Relaxed structures: R32 Ni3S2(10-11) on I4/mmm Ba3In2O6(001)

1 cell of Ni3S2(10-11) on 1 of Ba3In2O6(001), with [01-1-1] along [010]; the film is strained by +4.8% and +3.8% in the plane and −4.1% along its normal. The learned potential PET-MAD placed the film on the substrate, for up to three pairs of terminations. DFT then relaxed up to 6 Å on each side of the interface, with the rest of the substrate held and the rest of the film rigid, and the same atoms of each slab alone.

The interface (9 Ba, 6 In, 9 Ni, 18 O and 6 S atoms), relaxed in r2SCAN+rVV10:
48
Lattice="4.1927 0 0 0 4.1927 0 0 0 56" pbc="T T F"
O 2.092 2.101 7.101
Ba 0.002 4.19 7.422
In 2.096 2.098 9.16
O 2.096 0.001 9.561
O 4.192 2.096 9.558
Ba 4.192 4.191 11.369
O 2.096 0 13.182
O 0 2.096 13.182
In 2.096 2.096 13.577
Ba 0 0 15.321
O 2.096 2.096 15.659
O 0 0 17.867
Ba 2.096 2.096 18.204
In 0 0 19.949
O 2.096 0 20.343
O 0 2.096 20.343
Ba 2.096 2.096 22.149
O 2.096 0 23.955
O 0 2.096 23.955
In 0 0 24.349
Ba 2.096 2.096 26.093
O 0 0 26.431
O 2.096 2.096 28.639
Ba 0 0 28.977
In 2.096 2.096 30.721
O 2.096 0 31.115
O 0 2.096 31.115
Ba 0.005 4.192 32.902
O 0.013 2.105 34.734
O 2.106 4.185 34.729
In 2.109 2.099 35.093
Ba 0.018 0.09 36.819
O 2.122 1.852 37.167
Ni 2.081 1.817 39.149
S 4.159 2.682 39.408
Ni 4.155 0.63 40.214
S 2.061 0.728 41.093
Ni 1.069 2.804 41.26
Ni 2.226 1.697 43.107
S 0.059 2.719 43.193
Ni 0.094 0.645 44.105
S 2.175 0.601 45.008
Ni 1.145 2.759 45.096
Ni 2.297 1.62 46.923
S 0.129 2.697 47.044
Ni 0.15 0.657 47.999
Ni 1.383 2.817 48.803
S 2.182 0.687 48.92

The strained slab of R32 Ni3S2(10-11) alone (9 Ni and 6 S atoms), relaxed in r2SCAN+rVV10:
15
Lattice="4.1927 0 0 0 4.1927 0 0 0 23.04" pbc="T T F"
S 0.186 2.719 6.669
Ni 2.31 1.895 6.803
Ni 0.145 0.679 7.604
S 2.193 0.656 8.56
Ni 1.115 2.845 8.678
Ni 2.258 1.68 10.523
S 0.098 2.698 10.602
Ni 0.131 0.626 11.521
S 2.212 0.581 12.424
Ni 1.181 2.739 12.511
Ni 2.334 1.601 14.339
S 0.166 2.678 14.46
Ni 0.186 0.638 15.414
Ni 1.42 2.798 16.219
S 2.218 0.667 16.336
